Relaxed structures from a DFT study of Hf(NEt2)4 adsorbed on TiN(111), with a full layer of O in the places of the next N

They can include metastable forms and reference structures, such as a clean host or a free molecule. Learned potentials proposed many of the starting structures, and made any amorphous part.

A slab (C16H40HfN61O38Ti76), relaxed in rev-vdW-DF2 with the first 76 atoms held:
232
Lattice="13.0385 0 0 -6.5193 11.2917 0 0 0 33.0462" pbc="T T F"
O 1.715 0.198 5.007
O 6.863 0.792 5.007
O 12.009 1.387 5.007
O 4.118 1.981 5.007
O 9.264 2.576 5.007
O 1.373 3.169 5.007
O 6.519 3.764 5.007
O -1.373 4.358 5.007
O 3.774 4.953 5.007
O 8.921 5.547 5.007
O 1.029 6.142 5.007
O 6.177 6.735 5.007
O -1.715 7.329 5.007
O 3.431 7.924 5.007
O -4.46 8.518 5.007
O 0.686 9.113 5.007
O 5.833 9.707 5.007
O -2.059 10.301 5.007
O 3.088 10.895 5.007
Ti 3.431 0.397 5.958
Ti 8.578 0.99 5.958
Ti 0.686 1.585 5.958
Ti 5.833 2.179 5.958
Ti 10.979 2.773 5.958
Ti 3.088 3.368 5.958
Ti 8.234 3.962 5.958
Ti 0.344 4.556 5.958
Ti 5.49 5.15 5.958
Ti -2.401 5.745 5.958
Ti 2.745 6.339 5.958
Ti 7.892 6.934 5.958
Ti 0 7.527 5.958
Ti 5.147 8.122 5.958
Ti -2.745 8.716 5.958
Ti 2.401 9.311 5.958
Ti -5.49 9.905 5.958
Ti -0.344 10.5 5.958
Ti 4.804 11.094 5.958
N 0 0 7.18
N 5.147 0.595 7.18
N 10.293 1.189 7.18
N 2.401 1.782 7.18
N 7.549 2.377 7.18
N -0.344 2.971 7.18
N 4.804 3.566 7.18
N 9.951 4.16 7.18
N 2.059 4.755 7.18
N 7.205 5.348 7.18
N -0.686 5.943 7.18
N 4.46 6.537 7.18
N -3.431 7.132 7.18
N 1.715 7.726 7.18
N 6.863 8.321 7.18
N -1.029 8.915 7.18
N 4.118 9.508 7.18
N -3.774 10.103 7.18
N 1.373 10.697 7.18
Ti 1.715 0.198 8.401
Ti 6.863 0.792 8.401
Ti 12.009 1.387 8.401
Ti 4.118 1.981 8.401
Ti 9.264 2.576 8.401
Ti 1.373 3.169 8.401
Ti 6.519 3.764 8.401
Ti -1.373 4.358 8.401
Ti 3.774 4.953 8.401
Ti 8.921 5.547 8.401
Ti 1.029 6.142 8.401
Ti 6.177 6.735 8.401
Ti -1.715 7.329 8.401
Ti 3.431 7.924 8.401
Ti -4.46 8.518 8.401
Ti 0.686 9.113 8.401
Ti 5.833 9.707 8.401
Ti -2.059 10.301 8.401
Ti 3.088 10.895 8.401
N 3.421 0.4 9.622
N 8.562 0.987 9.61
N 0.687 1.584 9.622
N 5.832 2.18 9.62
N 10.987 2.773 9.624
N 3.083 3.36 9.625
N 8.239 3.961 9.623
N 0.344 4.547 9.622
N 5.486 5.147 9.624
N -2.401 5.743 9.621
N 2.753 6.355 9.611
N 7.89 6.936 9.624
N -0.001 7.521 9.623
N 5.148 8.123 9.621
N -2.733 8.702 9.61
N 2.409 9.311 9.625
N -5.495 9.912 9.624
N -0.346 10.505 9.624
N 4.812 11.099 9.623
Ti 5.12 0.601 10.834
Ti 10.255 1.184 10.8
Ti 7.543 2.376 10.832
Ti 4.79 3.555 10.845
Ti 9.962 4.157 10.843
Ti 2.075 4.789 10.799
Ti 7.204 5.345 10.816
Ti -0.68 5.92 10.835
Ti 4.465 6.545 10.835
Ti -3.426 7.125 10.833
Ti 1.713 7.729 10.833
Ti 6.861 8.335 10.844
Ti -1.02 8.914 10.827
Ti 4.138 9.525 10.836
Ti -3.752 10.068 10.797
Ti 1.372 10.693 10.832
Ti 0.013 0.037 10.886
Ti 2.364 1.778 10.888
Ti -0.319 2.938 10.883
N 1.745 0.158 12.032
N 11.962 1.38 12.03
N 1.394 3.211 12.034
N 6.859 0.79 12.07
N 4.118 1.979 12.067
N 9.26 2.565 12.068
N 6.519 3.766 12.075
N -1.375 4.361 12.066
N 3.769 4.956 12.071
N 8.922 5.543 12.075
N 1.04 6.142 12.069
N 6.176 6.733 12.074
N -1.711 7.323 12.073
N 3.435 7.928 12.078
N -4.453 8.52 12.064
N 0.688 9.11 12.076
N 5.833 9.703 12.07
N -2.061 10.293 12.062
N 3.084 10.902 12.071
Ti 3.399 0.392 13.234
Ti 11.001 2.74 13.223
Ti 3.053 3.357 13.237
Ti 0.368 4.527 13.223
Ti -5.471 9.935 13.23
Ti 4.821 11.126 13.229
Ti 8.616 0.997 13.347
Ti 5.809 2.172 13.324
Ti 8.243 3.961 13.317
Ti 5.491 5.137 13.323
Ti 2.737 6.303 13.342
Ti 7.888 6.932 13.301
Ti -0.006 7.52 13.319
Ti -2.766 8.738 13.322
Ti 2.416 9.303 13.32
Ti -0.339 10.503 13.311
Ti -2.383 5.721 13.352
Ti 5.159 8.147 13.35
O 5.151 0.584 14.241
O 6.862 8.315 14.247
O 10.304 1.19 14.277
O 7.543 2.368 14.257
O 4.806 3.565 14.255
O 9.953 4.159 14.256
O 2.053 4.743 14.278
O 7.205 5.348 14.262
O -0.686 5.942 14.255
O 4.462 6.541 14.258
O -3.425 7.131 14.258
O 1.717 7.722 14.259
O -1.032 8.914 14.257
O 4.12 9.509 14.259
O -3.774 10.11 14.266
O 1.372 10.701 14.26
O 2.431 1.773 14.432
O -0.356 2.98 14.372
O 6.521 11.275 14.41
Ti 0.682 1.591 14.929
H -4.45 8.485 16.231
H 4.612 2.37 16.395
H 1.662 3.483 16.41
H -0.83 4.213 16.357
H 4.214 0.667 16.477
H 6.624 0.854 16.545
H -2.274 9.406 16.499
H 7.335 9.672 16.471
H 5.384 10.781 16.527
H 11.454 1.982 16.746
N 0.536 1.751 16.969
C -4.958 9.069 17.016
C 4.628 1.501 17.076
C 0.934 3.206 17.195
C -0.182 4.245 17.241
H 0.288 5.24 17.26
C 6.076 1.171 17.443
C 12.166 1.473 17.42
H 6.651 7.49 17.368
C 5.301 11.287 17.498
C -2.585 9.458 17.561
N -3.964 9.96 17.648
H -2.895 7.294 17.682
H 5.224 4.104 17.752
H 4.257 11.185 17.83
H 6.596 2.049 17.856
H 3.509 4.497 17.964
C 7.334 8.122 17.958
H 1.51 3.274 18.137
H -0.804 4.149 18.142
H -1.273 7.844 18.137
H -1.924 10.191 18.051
H 6.13 0.362 18.188
Hf 2.092 0.565 18.166
N 3.735 1.731 18.225
C -2.344 8.09 18.204
H 5.927 10.762 18.24
H -1.005 1.927 18.416
C 4.408 4.138 18.488
H 8.019 7.465 18.511
H 6.73 8.675 18.694
C 4.174 2.774 19.147
H 4.679 4.883 19.251
H -2.639 8.087 19.265
H 5.103 2.461 19.663
H 3.413 2.875 19.939
H 1.023 2.513 19.994
N 1.378 0.448 20.061
H -4.906 9.688 20.294
H 11.862 1.346 20.585
C 0.975 1.688 20.731
C -5.122 10.558 20.929
C -0.433 1.662 21.331
H 6.915 10.385 21.369
H 1.7 1.966 21.522
H -3.076 10.792 21.623
H -0.707 2.663 21.695
C -4.079 10.63 22.046
H -0.497 0.971 22.184
H -4.067 9.688 22.614
H 2.234 0.15 22.759

A slab (C16H40HfN61O38Ti76), relaxed in vdW-DF2 with the first 76 atoms held:
232
Lattice="13.3432 0 0 -6.6716 11.5556 0 0 0 33.8184" pbc="T T F"
O 1.756 0.203 5.124
O 7.023 0.811 5.124
O 12.289 1.419 5.124
O 4.214 2.027 5.124
O 9.48 2.636 5.124
O 1.405 3.243 5.124
O 6.671 3.852 5.124
O -1.405 4.46 5.124
O 3.862 5.069 5.124
O 9.13 5.676 5.124
O 1.054 6.285 5.124
O 6.321 6.893 5.124
O -1.756 7.5 5.124
O 3.511 8.109 5.124
O -4.564 8.717 5.124
O 0.702 9.326 5.124
O 5.97 9.933 5.124
O -2.107 10.542 5.124
O 3.16 11.15 5.124
Ti 3.511 0.406 6.098
Ti 8.778 1.014 6.098
Ti 0.702 1.622 6.098
Ti 5.97 2.23 6.098
Ti 11.236 2.838 6.098
Ti 3.16 3.446 6.098
Ti 8.427 4.055 6.098
Ti 0.351 4.663 6.098
Ti 5.618 5.271 6.098
Ti -2.457 5.879 6.098
Ti 2.809 6.487 6.098
Ti 8.076 7.096 6.098
Ti 0 7.703 6.098
Ti 5.267 8.312 6.098
Ti -2.809 8.92 6.098
Ti 2.458 9.529 6.098
Ti -5.618 10.136 6.098
Ti -0.352 10.745 6.098
Ti 4.916 11.353 6.098
N 0 0 7.348
N 5.268 0.609 7.348
N 10.534 1.216 7.348
N 2.458 1.824 7.348
N 7.725 2.433 7.348
N -0.352 3.041 7.348
N 4.916 3.649 7.348
N 10.183 4.257 7.348
N 2.107 4.866 7.348
N 7.373 5.473 7.348
N -0.702 6.082 7.348
N 4.564 6.69 7.348
N -3.511 7.299 7.348
N 1.756 7.906 7.348
N 7.023 8.515 7.348
N -1.054 9.123 7.348
N 4.214 9.73 7.348
N -3.862 10.339 7.348
N 1.405 10.947 7.348
Ti 1.756 0.203 8.597
Ti 7.023 0.811 8.597
Ti 12.289 1.419 8.597
Ti 4.214 2.027 8.597
Ti 9.48 2.636 8.597
Ti 1.405 3.243 8.597
Ti 6.671 3.852 8.597
Ti -1.405 4.46 8.597
Ti 3.862 5.069 8.597
Ti 9.13 5.676 8.597
Ti 1.054 6.285 8.597
Ti 6.321 6.893 8.597
Ti -1.756 7.5 8.597
Ti 3.511 8.109 8.597
Ti -4.564 8.717 8.597
Ti 0.702 9.326 8.597
Ti 5.97 9.933 8.597
Ti -2.107 10.542 8.597
Ti 3.16 11.15 8.597
N 3.5 0.408 9.845
N 8.759 1.01 9.834
N 0.705 1.622 9.844
N 5.967 2.231 9.846
N 11.242 2.839 9.85
N 3.157 3.44 9.85
N 0.352 4.654 9.847
N -2.457 5.877 9.844
N 2.819 6.505 9.837
N -0.001 7.694 9.85
N 5.269 8.313 9.845
N -2.796 8.905 9.836
N -5.624 10.143 9.848
N -0.357 10.752 9.85
N 4.923 11.36 9.848
N 8.433 4.052 9.85
N 5.61 5.268 9.851
N 8.074 7.1 9.852
N 2.465 9.531 9.852
Ti 10.483 1.212 11.05
Ti 2.127 4.91 11.046
Ti -3.84 10.294 11.045
Ti 5.225 0.619 11.085
Ti 7.715 2.43 11.088
Ti -0.318 2.993 11.145
Ti 4.9 3.637 11.104
Ti 10.199 4.26 11.101
Ti 7.369 5.467 11.052
Ti -0.698 6.046 11.09
Ti 4.573 6.711 11.094
Ti -3.501 7.285 11.09
Ti 1.75 7.913 11.087
Ti 7.02 8.538 11.101
Ti -1.035 9.124 11.078
Ti 4.246 9.754 11.085
Ti 1.398 10.943 11.091
Ti 0.016 0.056 11.15
Ti 2.406 1.82 11.159
N 1.794 0.148 12.299
N 7.011 0.809 12.347
N 12.225 1.411 12.296
N 4.212 2.025 12.349
N 1.433 3.303 12.299
N -1.75 7.489 12.349
N -4.554 8.722 12.343
N -2.112 10.532 12.341
N 9.476 2.617 12.351
N 6.669 3.858 12.352
N -1.409 4.465 12.351
N 3.852 5.075 12.354
N 9.13 5.671 12.353
N 1.07 6.283 12.35
N 6.322 6.891 12.351
N 3.519 8.121 12.354
N 0.702 9.323 12.355
N 5.968 9.929 12.353
N 3.155 11.164 12.351
Ti 3.47 0.413 13.543
Ti 11.275 2.806 13.52
Ti 3.119 3.42 13.546
Ti 0.374 4.618 13.521
Ti -5.606 10.182 13.531
Ti 4.947 11.388 13.53
Ti 5.94 2.21 13.648
Ti 8.431 4.06 13.617
Ti 5.625 5.243 13.644
Ti 8.064 7.092 13.597
Ti -0.005 7.705 13.622
Ti 2.467 9.512 13.611
Ti -0.344 10.746 13.628
Ti 8.835 1.023 13.716
Ti -2.435 5.857 13.729
Ti 2.787 6.428 13.692
Ti 5.273 8.344 13.718
Ti -2.843 8.96 13.653
O 5.269 0.599 14.555
O 10.54 1.219 14.596
O 7.721 2.418 14.565
O 4.922 3.648 14.562
O 10.187 4.266 14.566
O 2.102 4.856 14.597
O 7.37 5.474 14.57
O -0.71 6.081 14.569
O 4.565 6.699 14.568
O -3.498 7.296 14.568
O 1.763 7.896 14.566
O 7.014 8.508 14.559
O -1.063 9.122 14.563
O 4.22 9.727 14.571
O -3.862 10.342 14.576
O 1.406 10.962 14.568
O 0.011 0.007 14.734
O -0.346 3.024 14.687
O 2.457 1.813 14.76
Ti 0.693 1.626 15.302
H -4.476 8.733 16.634
H -0.835 4.262 16.704
H 4.365 0.911 16.822
H -2.325 9.742 16.82
H 6.769 1.192 16.923
H 4.696 2.621 16.868
H 7.582 9.875 16.871
H 5.592 11.014 16.931
H 1.659 3.574 16.984
H 11.741 1.938 17.147
N 0.535 1.79 17.392
C -4.991 9.313 17.403
C 4.738 1.709 17.473
C -0.28 4.298 17.638
C 0.873 3.276 17.686
H 0.16 5.295 17.719
C 6.207 1.405 17.834
C 12.449 1.454 17.827
H 6.999 7.678 17.824
C -2.59 9.809 17.882
C 5.471 11.509 17.895
N -4.006 10.266 18.011
H -2.801 7.633 18.087
H 4.429 11.38 18.198
H 6.685 2.256 18.325
H 5.132 4.351 18.346
H -1.95 10.574 18.326
C 7.654 8.35 18.387
H 6.285 0.54 18.498
H -0.974 4.169 18.469
H -1.197 8.26 18.459
Hf 2.162 0.61 18.599
N 3.811 1.825 18.641
H 3.413 4.611 18.644
C -2.268 8.46 18.559
H 6.089 11.004 18.643
H 1.329 3.334 18.682
H -1.053 1.896 18.815
H 8.371 7.745 18.944
C 4.347 4.271 19.1
H 7.037 8.893 19.108
C 4.217 2.832 19.649
H -2.521 8.48 19.623
H 4.597 4.955 19.915
H 5.17 2.539 20.109
N 1.484 0.439 20.544
H 3.478 2.821 20.455
H 1.174 2.523 20.649
H -5.109 9.906 20.772
H 12.246 1.459 20.957
C 1.056 1.645 21.296
H -2.846 10.713 21.42
C -5.025 10.789 21.404
C -0.407 1.607 21.791
H -5.84 10.734 22.134
C -3.668 10.75 22.14
H 1.721 1.819 22.155
H -0.658 2.549 22.285
H 12.774 0.802 22.509
H 3.145 0.073 22.773
H -3.607 9.864 22.778
